Relaxed structures from a DFT study of interstitial H in amorphous In-Ga-Zn oxide (In:Ga:Zn = 2:3:1)

They can include metastable forms and reference structures, such as a clean host or a free molecule. Learned potentials proposed many of the starting structures, and made any amorphous part.

A periodic cell (Ga36In24O102Zn12), relaxed in r2SCAN:
174
Lattice="12.9819 0 0 0 12.9819 0 0 0 12.9819" pbc="T T T"
Ga 8.597 4.473 0.074
O 10.448 10.822 0.114
O 0.334 9.476 0.178
Ga 2.9 3.173 0.598
O 7.019 3.713 0.629
O 2.106 11.971 0.62
O 7.2 11.008 0.74
O 3.535 9.018 0.759
In 1.039 0.775 1.002
O 12.786 2.487 0.968
O 10.047 3.793 0.959
Ga 0.372 6.071 1.025
O 6.548 7.903 1.003
Ga 8.857 10.468 1.145
In 6.803 0.034 1.246
O 1.746 4.562 1.213
O 11.777 7.221 1.19
O 9.323 8.696 1.323
In 11.437 9.238 1.252
Ga 3.231 5.743 1.436
O 4.278 4.115 1.473
In 3.86 11.028 1.455
Zn 1.698 9.019 1.559
O 10.453 0.865 1.828
Ga 4.935 8.258 1.802
O 2.767 1.795 1.943
O 1.67 7.128 1.906
Ga 5.933 3.839 2.146
Ga 7.978 7.702 2.146
O 4.919 12.635 2.164
Ga 9.933 2.594 2.361
Ga 12.961 3.419 2.507
O 12.515 5.184 2.485
O 8.602 6.01 2.518
O 4.314 6.741 2.56
In 10.696 6.216 2.659
O 9.707 11.042 2.723
Ga 4.214 1.177 2.889
O 4.987 9.747 2.861
O 8.035 0.356 2.963
O 5.79 2.167 3.038
O 12.588 9.897 2.952
O 0.765 0.037 3.063
O 2.416 10.376 3.068
Ga 9.801 12.79 3.228
O 8.409 3.059 3.337
O 11.348 2.986 3.491
O 6.264 4.965 3.531
Ga 0.833 11.226 3.494
O 7.809 8.791 3.611
O 1.038 2.92 3.944
Zn 1.688 7.147 3.86
Ga 8.078 4.809 4.038
O 10.678 7.903 3.993
Ga 7.268 1.593 4.113
Zn 9.396 9.728 4.133
Ga 1.549 1.196 4.33
O 2.524 5.457 4.275
Ga 3.857 9.831 4.37
In 4.557 6.121 4.548
O 3.409 0.946 4.552
O 9.969 5.263 4.575
Ga 12.079 9.015 4.588
O 3.238 8.123 4.803
O 10.455 0.093 4.94
O 6.285 0.187 5.019
Ga 11.245 3.994 5.027
Ga 1.419 4.327 5.126
O 0.452 7.962 5.143
Ga 6.793 9.062 5.109
O 6.094 7.401 5.3
O 0.484 11.095 5.305
O 10.817 10.109 5.42
O 5.387 10.192 5.438
Zn 9.94 6.974 5.593
O 12.713 4.924 5.68
O 7.923 2.069 5.835
O 8.008 10.359 5.807
Zn 11.805 11.948 5.78
O 7.566 4.801 5.901
O 0.919 0.673 5.98
O 2.953 10.64 6.074
Ga 7.143 11.999 6.188
In 4.726 0.833 6.281
O 10.798 2.921 6.406
O 2.236 3.52 6.524
O 4.867 5.36 6.455
In 2.017 8.602 6.453
Ga 1.731 12.017 6.52
In 9.64 1.185 6.629
Ga 6.771 6.333 6.624
O 8.419 7.424 6.73
Ga 7.078 3.319 6.915
In 9.697 10.585 7.21
O 8.658 12.443 7.227
O 10.975 7.264 7.255
O 5.468 2.484 7.363
O 1.799 6.431 7.373
In 4.689 10.258 7.441
O 5.757 12.211 7.424
O 3.064 0.367 7.474
In 12.701 6.22 7.514
In 1.586 1.96 7.715
In 3.336 4.942 7.725
O 11.561 11.378 7.711
O 3.624 8.474 8.018
Ga 11.39 3.112 8.137
O 0.707 8.94 8.061
Ga 9.44 7.517 8.285
O 6.308 9.209 8.297
O 1.277 11.74 8.31
O 12.625 1.804 8.402
O 6.491 6.277 8.401
O 7.913 3.663 8.528
Ga 12.908 10.512 8.643
O 10.045 1.917 8.695
O 12.017 4.668 8.778
O 9.419 9.354 8.897
O 2.958 3.289 9.035
Zn 4.809 2.529 9.213
In 2.093 7.606 9.213
O 4.061 11.188 9.226
In 5.262 7.663 9.304
Zn 5.689 12.515 9.35
Ga 2.724 12.629 9.269
Zn 7.513 9.755 9.594
O 3.667 6.131 9.685
O 0.205 6.767 9.714
Ga 8.749 2.535 9.769
O 9.15 6.468 9.761
O 1.657 1.157 9.858
In 7.374 5.185 9.903
O 4.363 0.772 10.077
O 7.448 1.295 10.233
O 6.938 11.518 10.424
In 12.596 1.399 10.475
O 5.642 3.829 10.474
O 12.469 10.225 10.477
Ga 12.792 5.15 10.641
Ga 2.229 2.818 10.75
Ga 3.659 10.345 10.845
O 9.847 12.077 10.792
O 0.461 3.423 10.945
O 2.197 8.888 10.946
O 4.937 8.972 11.015
In 10.145 10.011 10.998
O 2.385 11.775 10.96
Ga 8.163 12.748 11.014
O 6.078 6.408 11.064
O 8.385 3.696 11.255
Ga 4.449 5.25 11.254
Ga 10.096 6.5 11.387
In 0.054 8.163 11.419
O 8.004 9.206 11.426
O 10.848 1.864 11.496
O 10.928 8.136 11.496
O 11.179 5.024 11.558
O 3.363 3.825 11.812
In 6.563 2.52 11.862
Zn 6.384 10.338 12.041
In 0.726 11.211 12.038
In 3.78 0.224 12.111
Zn 3.539 7.98 12.095
O 0.584 6.266 12.183
Zn 7.217 7.532 12.172
O 12.66 0 12.321
O 4.607 11.257 12.342
O 2.297 1.688 12.409
Zn 11.502 3.333 12.621
O 8.698 6.225 12.565
In 10.512 0.13 12.727
O 8.339 0.456 12.749
O 3.872 6.285 12.736
O 5.498 1.163 12.934

A periodic cell (Ga36In24O102Zn12), relaxed in r2SCAN:
174
Lattice="12.9819 0 0 0 12.9819 0 0 0 12.9819" pbc="T T T"
O 0.346 9.393 0.132
O 10.509 10.834 0.125
Ga 2.894 3.126 0.596
O 7.004 3.886 0.677
O 7.291 11.081 0.667
O 1.975 11.777 0.74
Ga 8.493 4.939 0.769
O 3.553 8.979 0.774
O 9.926 3.792 0.853
In 1.09 0.678 1.02
O 12.868 2.301 1.032
Ga 0.401 6.007 1.018
O 6.56 7.877 1.002
Ga 8.919 10.507 1.129
In 6.808 0.067 1.213
O 1.756 4.53 1.207
O 11.801 7.187 1.178
In 11.484 9.213 1.23
O 9.352 8.725 1.325
Ga 3.246 5.718 1.445
O 4.242 4.088 1.518
Zn 1.695 8.986 1.541
In 3.861 10.994 1.461
O 10.4 0.83 1.779
Ga 4.936 8.202 1.821
O 2.791 1.75 1.93
O 1.707 7.084 1.907
Ga 8.008 7.745 2.111
O 4.919 12.624 2.123
Ga 5.889 3.836 2.173
Ga 9.986 2.591 2.256
O 8.687 5.993 2.343
Ga 0.027 3.348 2.45
O 12.58 5.141 2.504
O 4.356 6.678 2.605
In 10.843 6.262 2.745
O 9.663 11.046 2.752
O 8.002 0.367 2.947
Ga 4.193 1.132 2.907
O 5.042 9.691 2.876
O 12.647 9.882 2.904
O 5.744 2.171 3.039
O 2.477 10.32 3.11
O 0.781 12.975 3.111
Ga 9.772 12.801 3.226
O 8.458 3.058 3.266
O 11.351 2.993 3.425
O 6.359 4.964 3.533
Ga 0.892 11.193 3.477
O 7.883 8.592 3.708
Zn 1.771 7.101 3.867
O 1.028 2.884 3.973
O 10.774 7.95 4.015
Ga 7.2 1.593 4.084
Ga 8.144 4.714 4.111
Zn 9.418 9.703 4.146
Ga 1.506 1.155 4.376
O 2.607 5.418 4.372
Ga 3.874 9.777 4.378
O 10.004 5.301 4.529
O 3.368 0.894 4.563
In 4.658 6.033 4.613
Ga 12.176 9.132 4.628
O 3.31 8.055 4.835
O 10.431 0.153 4.918
O 6.241 0.164 4.986
Ga 11.292 3.986 4.965
Ga 1.435 4.284 5.135
O 0.509 7.971 5.099
Ga 6.773 9.048 5.092
O 0.457 11.004 5.282
O 5.397 10.203 5.432
O 10.831 10.167 5.399
O 6.036 7.411 5.479
O 12.73 4.947 5.628
Zn 10.106 7.011 5.612
O 7.683 2.293 5.741
O 8.009 10.343 5.753
Zn 11.895 12.123 5.804
O 7.679 4.946 5.901
O 0.808 0.556 5.995
O 2.951 10.564 6.09
Ga 7.085 11.946 6.119
In 4.68 0.763 6.286
O 10.814 2.908 6.317
In 9.423 1.327 6.449
O 4.987 4.841 6.376
In 2.038 8.53 6.462
Ga 1.726 11.927 6.545
O 2.138 3.446 6.58
Ga 7.083 6.512 6.673
O 8.593 7.59 6.726
Ga 6.603 3.589 6.755
O 8.597 12.502 7.105
In 9.719 10.698 7.153
O 11.093 7.248 7.288
O 2.998 0.281 7.446
O 5.365 2.337 7.424
O 1.868 6.339 7.371
O 5.737 12.151 7.398
In 12.755 6.087 7.548
In 4.691 10.214 7.457
In 3.381 4.808 7.715
O 11.609 11.385 7.688
In 1.518 1.873 7.759
O 3.651 8.416 8.022
Ga 11.335 3.016 8.094
O 0.731 8.87 8.075
O 7.593 3.726 8.349
O 6.447 6.247 8.324
Ga 9.592 7.624 8.305
O 6.341 9.177 8.29
O 1.296 11.654 8.34
O 12.549 1.717 8.456
O 9.858 1.923 8.488
Ga 12.909 10.45 8.627
O 11.972 4.568 8.752
O 9.486 9.448 8.874
O 3.029 3.22 9.052
In 2.13 7.521 9.216
O 4.078 11.149 9.239
Zn 4.893 2.495 9.309
In 5.279 7.643 9.303
Zn 5.75 12.542 9.3
Ga 2.737 12.577 9.286
Ga 8.431 2.49 9.393
Zn 7.55 9.763 9.568
O 3.709 6.06 9.673
O 9.1 6.56 9.71
O 0.239 6.673 9.705
O 1.675 1.116 9.841
In 7.38 5.186 9.877
O 4.359 0.713 10.043
O 7.297 1.209 10.079
O 6.957 11.509 10.408
O 12.47 10.177 10.461
In 12.659 1.423 10.567
O 5.712 3.794 10.592
Ga 2.287 2.784 10.739
Ga 12.816 5.09 10.694
O 9.824 12.075 10.835
O 0.537 3.401 10.871
O 2.222 8.828 10.935
Ga 3.678 10.329 10.862
O 8.505 3.577 10.958
O 6.082 6.423 11.011
O 4.963 8.968 11.041
In 10.178 10.034 10.988
O 2.421 11.754 11.013
Ga 8.159 12.792 10.965
Ga 4.486 5.202 11.273
Ga 10.026 6.565 11.338
O 10.801 1.744 11.374
O 11.123 5.123 11.432
In 0.059 8.111 11.38
O 8.03 9.212 11.406
O 10.926 8.151 11.492
O 3.351 3.823 11.836
Zn 10.336 3.46 11.926
In 6.854 2.55 11.952
Zn 6.415 10.361 12.014
In 0.731 11.163 12.028
In 3.929 0.265 12.072
Zn 7.167 7.58 12.123
Zn 3.556 7.947 12.098
O 0.578 6.222 12.179
O 12.676 12.94 12.265
O 2.367 1.613 12.388
O 4.638 11.271 12.377
O 8.616 6.234 12.476
O 8.288 0.658 12.648
In 10.549 0.14 12.707
O 3.94 6.266 12.76
O 5.571 1.271 12.937

A periodic cell (Ga36In24O102Zn12), relaxed in r2SCAN:
174
Lattice="12.9819 0 0 0 12.9819 0 0 0 12.9819" pbc="T T T"
O 0.333 9.365 0.107
O 10.534 10.83 0.117
Ga 2.904 3.103 0.612
O 7.007 3.881 0.673
O 7.285 11.064 0.685
O 9.931 3.745 0.84
Ga 8.513 4.907 0.759
O 1.835 11.688 0.819
O 3.622 9.022 0.933
In 1.078 0.667 1.023
O 12.876 2.3 1.037
Ga 0.415 5.994 1.026
O 6.575 7.857 1.004
Ga 8.932 10.492 1.098
In 6.82 0.061 1.23
O 1.771 4.518 1.214
O 11.814 7.172 1.181
In 11.492 9.2 1.242
O 9.374 8.711 1.266
Ga 3.256 5.699 1.448
In 3.781 11.076 1.42
O 4.252 4.07 1.517
Zn 1.655 8.973 1.533
O 10.402 0.81 1.791
O 2.831 1.688 1.913
O 1.72 7.084 1.91
Ga 5.001 8.169 1.918
Ga 8.063 7.696 2.061
Ga 5.899 3.823 2.175
O 4.95 12.56 2.181
Ga 9.985 2.571 2.265
O 8.726 5.949 2.325
Ga 0.022 3.335 2.463
O 12.605 5.131 2.516
O 4.349 6.641 2.623
O 9.692 11.013 2.726
In 10.866 6.24 2.758
Ga 4.216 1.097 2.938
O 12.807 9.82 2.863
O 8.002 0.346 2.971
O 5.764 2.141 3.009
O 0.785 0.007 3.12
O 5.289 9.434 3.202
O 2.643 10.456 3.182
Ga 9.77 12.768 3.232
O 8.462 3.055 3.271
O 11.35 2.993 3.431
O 6.366 4.946 3.535
Ga 0.962 11.21 3.462
O 7.973 8.439 3.7
Zn 1.787 7.114 3.881
O 1.05 2.882 3.967
O 10.831 7.945 3.992
Ga 7.205 1.6 4.096
Ga 8.149 4.717 4.127
Zn 9.393 9.679 4.14
Ga 1.512 1.156 4.393
O 2.608 5.432 4.403
O 10.01 5.302 4.547
Ga 3.864 9.827 4.492
O 3.372 0.901 4.585
In 4.671 6.041 4.634
Ga 12.217 9.134 4.61
Ga 6.588 9.122 4.723
O 10.423 0.14 4.918
O 3.287 8.089 4.869
O 6.215 0.201 4.992
Ga 11.276 3.968 4.984
Ga 1.434 4.283 5.136
O 0.513 7.955 5.126
O 10.847 10.165 5.349
O 0.468 11 5.255
O 6.001 7.495 5.441
O 5.389 10.339 5.512
O 12.724 4.919 5.644
Zn 10.132 7.039 5.605
O 7.963 10.334 5.559
O 7.682 2.343 5.739
Zn 11.873 12.083 5.787
O 7.65 5.033 5.897
O 0.803 0.556 6.004
Ga 7 11.871 6.054
O 2.919 10.548 6.176
In 4.682 0.79 6.324
O 10.787 2.872 6.318
O 4.969 4.85 6.382
In 9.379 1.285 6.452
In 2.025 8.509 6.508
O 2.13 3.443 6.585
Ga 7.095 6.655 6.634
Ga 1.706 11.932 6.568
O 8.649 7.644 6.734
Ga 6.599 3.656 6.752
In 9.662 10.649 7.08
O 8.54 12.44 7.051
O 11.121 7.245 7.298
O 5.37 2.381 7.432
O 1.865 6.341 7.402
O 5.731 12.18 7.421
O 2.985 0.285 7.463
In 4.694 10.226 7.513
In 12.755 6.054 7.561
In 3.37 4.812 7.717
O 11.565 11.336 7.657
In 1.503 1.874 7.764
Ga 11.311 2.986 8.091
O 3.654 8.421 8.074
O 0.741 8.873 8.128
O 7.603 3.747 8.342
O 6.467 6.299 8.288
Ga 9.62 7.626 8.316
O 6.335 9.204 8.35
O 1.249 11.68 8.361
O 12.536 1.698 8.464
O 9.83 1.889 8.485
Ga 12.875 10.448 8.621
O 11.957 4.537 8.756
O 9.487 9.457 8.867
O 3.015 3.236 9.061
Zn 4.888 2.531 9.305
In 2.139 7.515 9.262
In 5.286 7.651 9.325
O 4.055 11.169 9.273
Ga 2.712 12.58 9.298
Zn 5.774 12.577 9.302
Ga 8.417 2.497 9.387
Zn 7.571 9.788 9.592
O 3.715 6.059 9.688
O 9.107 6.56 9.712
O 0.243 6.651 9.717
O 1.673 1.127 9.85
In 7.377 5.21 9.846
O 4.364 0.742 10.024
O 7.292 1.215 10.092
O 6.938 11.524 10.443
O 12.45 10.173 10.459
In 12.654 1.418 10.57
O 5.715 3.814 10.593
Ga 2.282 2.792 10.748
Ga 12.813 5.076 10.711
O 9.817 12.074 10.846
O 0.531 3.392 10.89
O 8.501 3.584 10.95
Ga 3.651 10.339 10.879
O 6.087 6.438 11.007
O 2.249 8.828 10.997
In 10.187 10.032 10.979
O 2.398 11.772 11.049
Ga 8.158 12.796 10.98
O 4.974 9.006 11.097
Ga 4.481 5.209 11.282
Ga 10.023 6.555 11.342
O 10.79 1.73 11.364
O 11.12 5.114 11.443
In 0.049 8.085 11.384
O 8.045 9.223 11.424
O 10.924 8.139 11.476
O 3.364 3.809 11.849
Zn 10.331 3.447 11.91
In 3.961 0.314 12.031
In 6.854 2.562 11.952
Zn 6.398 10.36 12.028
In 0.686 11.151 12.015
Zn 7.184 7.585 12.119
O 0.583 6.202 12.187
Zn 3.616 8.005 12.194
O 12.672 12.947 12.268
O 2.362 1.601 12.395
O 4.606 11.309 12.398
O 8.618 6.227 12.485
In 10.547 0.138 12.715
O 8.291 0.653 12.666
O 3.933 6.279 12.768
O 5.585 1.27 12.954

A periodic cell (Ga36HIn24O102Zn12, charge +1), relaxed in r2SCAN:
175
Lattice="12.9819 0 0 0 12.9819 0 0 0 12.9819" pbc="T T T"
O 0.336 9.364 0.12
O 10.511 10.837 0.11
Ga 2.895 3.104 0.614
O 7.006 3.888 0.665
O 7.269 11.045 0.684
O 9.928 3.742 0.828
Ga 8.517 4.91 0.763
O 3.632 9.021 0.913
O 1.831 11.691 0.851
In 1.069 0.677 1.036
O 12.867 2.31 1.032
Ga 0.408 5.994 1.044
O 6.579 7.853 0.994
Ga 8.916 10.483 1.105
In 6.809 0.051 1.204
O 1.762 4.518 1.215
O 11.816 7.184 1.2
In 11.49 9.212 1.248
O 9.378 8.707 1.262
Ga 3.253 5.701 1.437
In 3.792 11.069 1.416
O 4.244 4.074 1.51
Zn 1.681 8.959 1.516
O 10.387 0.815 1.776
O 2.813 1.694 1.923
O 1.722 7.081 1.911
Ga 5.005 8.163 1.905
Ga 8.063 7.691 2.054
Ga 5.892 3.835 2.164
O 4.939 12.57 2.166
Ga 9.985 2.579 2.258
O 8.735 5.949 2.333
Ga 0.014 3.345 2.461
O 12.601 5.142 2.538
O 4.345 6.642 2.615
O 9.687 11.006 2.731
In 10.872 6.27 2.786
Ga 4.205 1.099 2.937
O 12.765 9.843 2.876
O 7.968 0.349 2.95
O 5.74 2.159 3.003
O 0.748 0.007 3.13
O 5.278 9.439 3.187
O 2.634 10.431 3.169
Ga 9.727 12.774 3.191
O 8.46 3.06 3.264
O 11.345 2.991 3.429
Ga 0.967 11.204 3.421
O 6.364 4.955 3.526
O 7.973 8.448 3.686
Zn 1.786 7.105 3.879
O 1.038 2.881 3.967
O 10.823 7.991 4.032
Ga 7.184 1.619 4.072
Ga 8.148 4.73 4.116
Zn 9.422 9.661 4.14
Ga 1.502 1.16 4.388
O 2.607 5.431 4.422
Ga 3.854 9.819 4.486
O 3.352 0.886 4.583
O 10.021 5.308 4.555
In 4.676 6.046 4.625
Ga 12.233 9.168 4.639
Ga 6.576 9.128 4.691
O 10.383 0.171 4.874
O 3.299 8.076 4.864
O 6.191 0.223 4.978
Ga 11.274 3.957 4.988
Ga 1.427 4.278 5.137
O 0.52 7.967 5.124
O 0.443 11 5.233
O 6.003 7.509 5.433
O 10.865 10.216 5.427
O 5.379 10.35 5.499
O 7.945 10.35 5.517
Zn 11.903 12.185 5.545
O 12.719 4.913 5.647
Zn 10.15 7.018 5.628
O 7.653 2.366 5.717
O 7.656 5.057 5.887
O 0.75 0.531 5.984
Ga 6.958 11.878 6.021
O 2.894 10.532 6.172
In 4.662 0.81 6.321
O 10.8 2.839 6.316
In 9.33 1.307 6.419
O 4.966 4.849 6.37
In 2.043 8.464 6.509
O 2.104 3.415 6.587
Ga 7.114 6.686 6.62
Ga 1.7 11.928 6.556
Ga 6.586 3.682 6.74
O 8.666 7.686 6.73
In 9.558 10.615 7.033
O 8.526 12.439 7.022
O 11.131 7.213 7.319
O 2.95 0.287 7.446
O 5.362 2.393 7.428
O 1.861 6.322 7.406
O 5.711 12.191 7.408
In 4.685 10.226 7.503
In 12.751 5.998 7.579
In 3.369 4.787 7.701
In 1.461 1.866 7.777
O 11.556 11.427 7.761
Ga 11.306 2.915 8.098
O 3.642 8.418 8.078
O 0.727 8.845 8.116
O 7.609 3.75 8.321
O 6.484 6.308 8.269
Ga 9.631 7.628 8.32
O 6.336 9.207 8.325
H 11.486 12.247 8.282
O 1.227 11.698 8.357
O 12.486 1.57 8.484
O 9.801 1.841 8.464
Ga 0.004 10.394 8.712
O 11.994 4.45 8.754
O 9.506 9.477 8.836
O 3.01 3.229 9.056
Zn 4.887 2.532 9.3
In 2.146 7.47 9.272
In 5.291 7.646 9.308
O 4.038 11.17 9.257
Ga 2.724 12.597 9.298
Zn 5.78 12.585 9.29
Ga 8.4 2.489 9.368
Zn 7.563 9.784 9.579
O 3.729 6.043 9.677
O 0.242 6.627 9.723
O 9.105 6.572 9.714
In 7.381 5.211 9.829
O 1.672 1.134 9.851
O 4.354 0.736 10.013
O 7.28 1.205 10.078
O 6.939 11.517 10.427
O 12.46 10.182 10.485
In 12.677 1.432 10.629
O 5.719 3.814 10.579
Ga 2.3 2.794 10.748
Ga 12.821 5.066 10.74
O 9.835 12.067 10.787
O 0.548 3.388 10.908
O 8.498 3.576 10.93
Ga 3.645 10.34 10.866
Ga 8.169 12.788 10.95
O 6.092 6.439 10.993
O 2.238 8.812 10.984
In 10.158 10.021 10.999
O 2.385 11.764 11.04
O 4.972 9.011 11.075
Ga 4.491 5.206 11.278
Ga 10.027 6.553 11.342
O 10.787 1.726 11.355
O 11.116 5.106 11.427
In 0.057 8.072 11.403
O 8.049 9.218 11.404
O 10.933 8.138 11.462
In 6.853 2.571 11.942
Zn 10.316 3.442 11.9
O 3.379 3.802 11.852
In 3.963 0.317 12.03
Zn 6.393 10.36 12.015
Zn 7.189 7.576 12.112
In 0.696 11.157 12.053
O 0.577 6.194 12.203
Zn 3.63 8.004 12.176
O 12.667 12.945 12.29
O 2.36 1.595 12.397
O 4.599 11.311 12.386
O 8.626 6.229 12.489
O 8.3 0.617 12.645
In 10.533 0.135 12.706
O 3.932 6.278 12.756
O 5.592 1.272 12.938

A periodic cell (Ga36HIn24O102Zn12, charge +1), relaxed in HSE06:
175
Lattice="12.9819 0 0 0 12.9819 0 0 0 12.9819" pbc="T T T"
O 0.336 9.381 0.117
O 10.509 10.83 0.115
Ga 2.892 3.12 0.611
O 7.017 3.886 0.666
O 7.263 11.03 0.686
O 9.916 3.735 0.823
Ga 8.522 4.916 0.765
O 1.84 11.704 0.832
O 3.656 9.035 0.916
In 1.099 0.681 1.035
O 12.916 2.312 1.039
O 6.583 7.845 1.006
Ga 0.417 6.01 1.066
Ga 8.915 10.483 1.106
In 6.821 0.033 1.188
O 1.784 4.548 1.213
O 11.832 7.214 1.245
O 9.388 8.716 1.28
In 11.498 9.228 1.253
Ga 3.276 5.705 1.425
In 3.782 11.083 1.407
O 4.261 4.077 1.49
Zn 1.702 8.957 1.484
O 10.389 0.823 1.77
O 2.827 1.707 1.914
O 1.726 7.098 1.925
Ga 5.013 8.164 1.918
Ga 8.072 7.697 2.059
O 4.934 12.581 2.137
Ga 5.899 3.831 2.16
Ga 9.977 2.582 2.254
O 8.752 5.959 2.326
Ga 0.003 3.337 2.472
O 12.579 5.13 2.514
O 4.34 6.644 2.624
O 9.658 11.022 2.734
In 10.874 6.28 2.797
O 7.962 0.362 2.929
Ga 4.21 1.105 2.929
O 12.724 9.882 2.891
O 5.735 2.168 3.017
O 0.787 0.005 3.125
O 5.274 9.427 3.205
O 2.63 10.43 3.161
Ga 9.719 12.787 3.177
O 8.46 3.058 3.264
O 11.339 2.991 3.425
Ga 0.967 11.202 3.432
O 6.37 4.954 3.517
O 7.961 8.464 3.681
Zn 1.807 7.11 3.893
O 1.039 2.884 3.971
Ga 7.174 1.604 4.07
Ga 8.144 4.713 4.12
O 10.816 7.982 4.054
Zn 9.405 9.675 4.145
Ga 1.516 1.164 4.386
O 2.609 5.431 4.454
Ga 3.847 9.813 4.489
O 3.367 0.899 4.577
O 10.015 5.295 4.551
In 4.678 6.024 4.627
Ga 12.216 9.166 4.631
Ga 6.565 9.11 4.703
O 10.373 0.176 4.862
O 3.295 8.082 4.887
O 6.199 0.203 4.983
Ga 11.27 3.951 4.987
Ga 1.417 4.278 5.146
O 0.53 8.003 5.115
O 0.441 11.025 5.237
O 6.009 7.477 5.421
O 10.858 10.219 5.432
O 5.369 10.325 5.511
O 7.938 10.33 5.548
Zn 11.88 12.17 5.53
O 12.707 4.916 5.642
Zn 10.159 6.995 5.643
O 7.656 2.346 5.71
O 7.636 5.028 5.885
O 0.774 0.547 5.983
Ga 6.966 11.867 6.032
O 2.887 10.538 6.171
In 4.664 0.784 6.314
O 10.809 2.82 6.304
In 9.33 1.306 6.412
O 4.948 4.839 6.381
In 2.033 8.475 6.515
O 2.063 3.43 6.616
Ga 7.107 6.657 6.619
Ga 1.695 11.933 6.557
Ga 6.574 3.659 6.738
O 8.664 7.636 6.736
In 9.563 10.613 7.039
O 8.544 12.433 7.006
O 11.136 7.198 7.336
O 2.953 0.288 7.446
O 5.362 2.364 7.406
O 1.842 6.325 7.419
O 5.714 12.177 7.404
In 4.674 10.219 7.504
In 12.746 5.979 7.598
In 3.345 4.795 7.696
In 1.455 1.852 7.77
O 11.552 11.408 7.78
Ga 11.307 2.909 8.086
O 3.629 8.422 8.081
O 0.739 8.855 8.125
O 7.573 3.74 8.331
O 6.473 6.313 8.27
Ga 9.628 7.616 8.319
O 6.309 9.209 8.345
H 11.469 12.221 8.299
O 9.785 1.864 8.445
O 1.221 11.709 8.353
O 12.492 1.581 8.497
O 11.98 4.444 8.74
Ga 0.012 10.398 8.723
O 9.493 9.466 8.82
O 3.028 3.246 9.056
O 4.031 11.174 9.249
Zn 4.888 2.53 9.281
In 2.14 7.477 9.271
In 5.28 7.646 9.303
Ga 2.719 12.601 9.297
Zn 5.768 12.56 9.293
Ga 8.394 2.495 9.369
Zn 7.562 9.781 9.576
O 3.723 6.061 9.675
O 0.254 6.622 9.743
O 9.098 6.562 9.71
O 1.677 1.149 9.844
In 7.367 5.215 9.816
O 4.359 0.733 10.012
O 7.303 1.211 10.106
O 6.949 11.521 10.425
O 12.471 10.177 10.492
In 12.688 1.45 10.63
O 5.711 3.82 10.579
Ga 2.308 2.805 10.738
Ga 12.832 5.08 10.777
O 9.841 12.043 10.781
O 0.558 3.4 10.901
O 8.486 3.584 10.925
Ga 3.636 10.345 10.856
O 6.091 6.444 10.98
O 2.24 8.803 10.984
In 10.149 10.009 11.008
O 2.371 11.754 11.023
Ga 8.183 12.782 10.953
O 4.969 9.028 11.068
Ga 4.481 5.215 11.266
Ga 10.026 6.546 11.329
O 10.805 1.722 11.361
O 11.113 5.102 11.416
In 0.056 8.085 11.403
O 10.935 8.132 11.438
O 8.053 9.216 11.4
O 3.37 3.817 11.848
In 6.841 2.598 11.931
Zn 10.306 3.439 11.894
In 3.986 0.332 12.021
Zn 6.388 10.37 12.007
In 0.694 11.17 12.048
Zn 7.193 7.567 12.116
O 0.549 6.217 12.226
Zn 3.65 8.017 12.173
O 12.673 12.951 12.284
O 2.391 1.598 12.391
O 4.581 11.328 12.377
O 8.637 6.231 12.49
In 10.544 0.13 12.698
O 8.339 0.557 12.658
O 3.94 6.287 12.748
O 5.636 1.256 12.912
